Relaxed surfaces of ZrCu4Ag (F-43m)

Miller indices refer to the conventional cell with roughly a = 6.9 Å. A slab's termination, or an adsorbate's site, needn't be the most stable one. Unless it was free, the lattice is the bulk crystal's, which may come from another functional.

A (111) slab (3 Ag, 12 Cu and 3 Zr atoms), relaxed in r2SCAN with the first 9 atoms held:
18
Lattice="4.904 0 0 -2.452 4.247 0 0 0 25.5131" pbc="T T F"
Ag 2.452 1.416 6.454
Cu 0 2.831 6.71
Zr 0 0 7.291
Cu -1.222 2.126 8.759
Cu 1.222 2.126 8.759
Cu 0 4.242 8.759
Ag 0 0 10.254
Cu 2.452 1.416 10.748
Zr 0 2.831 11.255
Cu 1.22 0.704 12.758
Cu 3.684 0.704 12.758
Cu 2.452 2.838 12.758
Ag 0 2.831 14.198
Cu 0 0 14.75
Zr 2.452 1.416 15.229
Cu 0 1.429 16.729
Cu -1.215 3.533 16.729
Cu 1.215 3.533 16.729

A (111) slab with Cl added as an adsorbate (9 Ag, 1 Cl, 36 Cu and 9 Zr atoms), relaxed in r2SCAN with the first 27 atoms held:
55
Lattice="0 8.494 0 -7.356 4.247 0 0 0 25.5131" pbc="T T F"
Cu 0 1.429 6.283
Cu -6.119 3.533 6.283
Cu -3.689 3.533 6.283
Cu -1.215 3.533 6.283
Cu -2.452 5.676 6.283
Cu -6.141 7.78 6.283
Cu -3.667 7.78 6.283
Cu -1.237 7.78 6.283
Cu -4.904 9.923 6.283
Zr -2.452 1.416 7.783
Zr -4.904 5.663 7.783
Zr 0 5.663 7.783
Cu 0 0 8.263
Cu -2.452 4.247 8.263
Cu -4.904 8.494 8.263
Ag -4.904 2.831 8.815
Ag 0 2.831 8.815
Ag -2.452 7.078 8.815
Cu -1.22 0.705 10.254
Cu -2.452 2.838 10.254
Cu -6.136 4.952 10.254
Cu -3.672 4.952 10.254
Cu -1.232 4.952 10.254
Cu -4.904 7.085 10.254
Cu 0 7.085 10.254
Cu -6.125 9.199 10.254
Cu -3.684 9.199 10.254
Zr -4.911 2.838 11.747
Zr 0 2.816 11.741
Zr -2.445 7.085 11.747
Cu -2.44 1.418 12.27
Cu 0 5.646 12.279
Cu -4.916 5.665 12.27
Ag 0 0.004 12.776
Ag -2.447 4.245 12.76
Ag -4.909 8.492 12.76
Cu -3.673 2.149 14.231
Cu -3.683 6.396 14.231
Cu -1.231 6.377 14.243
Cu -6.125 10.624 14.243
Cu -1.219 2.118 14.293
Cu 0 4.22 14.271
Cu -4.918 4.253 14.261
Cu -6.137 6.365 14.293
Cu -2.438 8.5 14.261
Zr -2.457 4.299 15.681
Zr -4.899 8.546 15.681
Zr 0 8.464 15.788
Cu -4.889 2.836 16.295
Cu -2.467 7.083 16.295
Cu 0 2.911 16.38
Ag 0 5.648 16.555
Ag -4.801 5.668 16.583
Ag -2.555 9.915 16.583
Cl 0 1.189 18.023

A (111) slab with Cl added as an adsorbate (9 Ag, 1 Cl, 36 Cu and 9 Zr atoms), relaxed in r2SCAN with the first 27 atoms held:
55
Lattice="0 8.494 0 -7.356 4.247 0 0 0 25.5131" pbc="T T F"
Cu 0 1.429 6.283
Cu -6.119 3.533 6.283
Cu -3.689 3.533 6.283
Cu -1.215 3.533 6.283
Cu -2.452 5.676 6.283
Cu -6.141 7.78 6.283
Cu -3.667 7.78 6.283
Cu -1.237 7.78 6.283
Cu -4.904 9.923 6.283
Zr -2.452 1.416 7.783
Zr -4.904 5.663 7.783
Zr 0 5.663 7.783
Cu 0 0 8.263
Cu -2.452 4.247 8.263
Cu -4.904 8.494 8.263
Ag -4.904 2.831 8.815
Ag 0 2.831 8.815
Ag -2.452 7.078 8.815
Cu -1.22 0.705 10.254
Cu -2.452 2.838 10.254
Cu -6.136 4.952 10.254
Cu -3.672 4.952 10.254
Cu -1.232 4.952 10.254
Cu -4.904 7.085 10.254
Cu 0 7.085 10.254
Cu -6.125 9.199 10.254
Cu -3.684 9.199 10.254
Zr -4.916 2.841 11.742
Zr -7.354 7.063 11.742
Zr -2.446 7.082 11.748
Cu -2.441 1.415 12.271
Cu -4.915 5.656 12.275
Cu -7.351 9.919 12.271
Ag -7.351 4.25 12.783
Ag -2.454 4.243 12.766
Ag -4.909 8.495 12.766
Cu -3.681 2.143 14.221
Cu -3.671 6.375 14.243
Cu -7.341 8.481 14.221
Cu -1.21 2.115 14.271
Cu -4.908 4.253 14.293
Cu -6.127 6.364 14.293
Cu -1.226 6.374 14.251
Cu -2.449 8.492 14.251
Cu -6.13 10.636 14.271
Zr -2.424 4.265 15.694
Zr -4.874 8.509 15.694
Zr -0.018 8.484 15.814
Cu -0.019 2.904 16.31
Cu -2.46 7.074 16.299
Cu -4.85 11.273 16.31
Ag -2.484 1.447 16.56
Ag -4.817 5.713 16.613
Ag -7.345 9.866 16.56
Cl -6.779 4.58 18.173

A (111) slab with Cl added as an adsorbate (9 Ag, 1 Cl, 36 Cu and 9 Zr atoms), relaxed in r2SCAN with the first 27 atoms held:
55
Lattice="0 8.494 0 -7.356 4.247 0 0 0 25.5131" pbc="T T F"
Cu 0 1.429 6.283
Cu -6.119 3.533 6.283
Cu -3.689 3.533 6.283
Cu -1.215 3.533 6.283
Cu -2.452 5.676 6.283
Cu -6.141 7.78 6.283
Cu -3.667 7.78 6.283
Cu -1.237 7.78 6.283
Cu -4.904 9.923 6.283
Zr -2.452 1.416 7.783
Zr -4.904 5.663 7.783
Zr 0 5.663 7.783
Cu 0 0 8.263
Cu -2.452 4.247 8.263
Cu -4.904 8.494 8.263
Ag -4.904 2.831 8.815
Ag 0 2.831 8.815
Ag -2.452 7.078 8.815
Cu -1.22 0.705 10.254
Cu -2.452 2.838 10.254
Cu -6.136 4.952 10.254
Cu -3.672 4.952 10.254
Cu -1.232 4.952 10.254
Cu -4.904 7.085 10.254
Cu 0 7.085 10.254
Cu -6.125 9.199 10.254
Cu -3.684 9.199 10.254
Zr -4.915 2.838 11.744
Zr 0 2.819 11.744
Zr -2.441 7.085 11.744
Cu -2.441 1.409 12.272
Cu -4.915 5.656 12.272
Cu 0 5.676 12.272
Ag 0 0 12.786
Ag -2.452 4.247 12.765
Ag -4.904 8.494 12.765
Cu -3.688 2.129 14.221
Cu 0 4.236 14.221
Cu -3.668 6.376 14.221
Cu -1.22 2.118 14.272
Cu -4.912 4.245 14.272
Cu -6.136 6.365 14.272
Cu -1.224 6.379 14.272
Cu -2.444 8.492 14.272
Cu -6.132 10.626 14.272
Zr -2.452 4.247 15.693
Zr -4.904 8.494 15.693
Zr 0 0 15.818
Cu -4.854 2.803 16.3
Cu 0 2.889 16.3
Cu -2.502 7.05 16.3
Ag -2.502 1.445 16.568
Ag 0 5.604 16.568
Ag -4.854 5.692 16.568
Cl 0 0 18.236

A (111) slab with OH added as an adsorbate (9 Ag, 36 Cu, 1 H, 1 O and 9 Zr atoms), relaxed in r2SCAN with the first 27 atoms held:
56
Lattice="0 8.494 0 -7.356 4.247 0 0 0 25.5131" pbc="T T F"
Cu 0 1.429 6.283
Cu -6.119 3.533 6.283
Cu -3.689 3.533 6.283
Cu -1.215 3.533 6.283
Cu -2.452 5.676 6.283
Cu -6.141 7.78 6.283
Cu -3.667 7.78 6.283
Cu -1.237 7.78 6.283
Cu -4.904 9.923 6.283
Zr -2.452 1.416 7.783
Zr -4.904 5.663 7.783
Zr 0 5.663 7.783
Cu 0 0 8.263
Cu -2.452 4.247 8.263
Cu -4.904 8.494 8.263
Ag -4.904 2.831 8.815
Ag 0 2.831 8.815
Ag -2.452 7.078 8.815
Cu -1.22 0.705 10.254
Cu -2.452 2.838 10.254
Cu -6.136 4.952 10.254
Cu -3.672 4.952 10.254
Cu -1.232 4.952 10.254
Cu -4.904 7.085 10.254
Cu 0 7.085 10.254
Cu -6.125 9.199 10.254
Cu -3.684 9.199 10.254
Zr -4.913 2.839 11.748
Zr 0.001 2.818 11.743
Zr -2.444 7.086 11.751
Cu -2.438 1.418 12.269
Cu 0 5.648 12.28
Cu -4.915 5.664 12.271
Ag -7.354 4.249 12.776
Ag -2.448 4.245 12.757
Ag -4.908 8.493 12.757
Cu -3.672 2.153 14.226
Cu -3.681 6.397 14.235
Cu -1.229 6.374 14.245
Cu -6.124 10.621 14.245
Cu -1.216 2.116 14.289
Cu -4.921 4.255 14.267
Cu -6.133 6.368 14.293
Cu -7.353 8.466 14.275
Cu -2.436 8.5 14.259
Zr -2.446 4.302 15.679
Zr -4.897 8.548 15.682
Zr -0.004 8.465 15.828
Cu -4.887 2.835 16.297
Cu -2.46 7.094 16.303
Cu -0.015 2.912 16.397
Ag -4.78 5.667 16.591
Ag -7.351 9.896 16.565
Ag -2.563 9.921 16.574
O -7.247 5.411 17.519
H -0.011 1.105 18.469

A (111) slab with OH added as an adsorbate (9 Ag, 36 Cu, 1 H, 1 O and 9 Zr atoms), relaxed in r2SCAN with the first 27 atoms held:
56
Lattice="0 8.494 0 -7.356 4.247 0 0 0 25.5131" pbc="T T F"
Cu 0 1.429 6.283
Cu -6.119 3.533 6.283
Cu -3.689 3.533 6.283
Cu -1.215 3.533 6.283
Cu -2.452 5.676 6.283
Cu -6.141 7.78 6.283
Cu -3.667 7.78 6.283
Cu -1.237 7.78 6.283
Cu -4.904 9.923 6.283
Zr -2.452 1.416 7.783
Zr -4.904 5.663 7.783
Zr 0 5.663 7.783
Cu 0 0 8.263
Cu -2.452 4.247 8.263
Cu -4.904 8.494 8.263
Ag -4.904 2.831 8.815
Ag 0 2.831 8.815
Ag -2.452 7.078 8.815
Cu -1.22 0.705 10.254
Cu -2.452 2.838 10.254
Cu -6.136 4.952 10.254
Cu -3.672 4.952 10.254
Cu -1.232 4.952 10.254
Cu -4.904 7.085 10.254
Cu 0 7.085 10.254
Cu -6.125 9.199 10.254
Cu -3.684 9.199 10.254
Zr -4.918 2.839 11.748
Zr 0 2.814 11.747
Zr -2.438 7.086 11.748
Cu -2.435 1.407 12.272
Cu -4.921 5.654 12.272
Cu 0 5.681 12.271
Ag 0 0 12.794
Ag -2.451 4.246 12.763
Ag -4.905 8.493 12.763
Cu -3.687 2.131 14.213
Cu 0 4.236 14.211
Cu -3.669 6.378 14.213
Cu -1.218 2.115 14.279
Cu -4.915 4.245 14.274
Cu -6.138 6.362 14.279
Cu -1.224 6.381 14.271
Cu -2.442 8.492 14.274
Cu -6.133 10.628 14.271
Zr -2.453 4.251 15.695
Zr -4.904 8.498 15.695
Zr 0 0 15.925
Cu 0 2.901 16.298
Cu -2.501 7.049 16.297
Cu -4.855 11.296 16.297
Ag 0 5.6 16.556
Ag -4.84 5.699 16.56
Ag -2.516 9.946 16.56
O -7.355 4.343 17.857
H -7.354 4.414 18.811
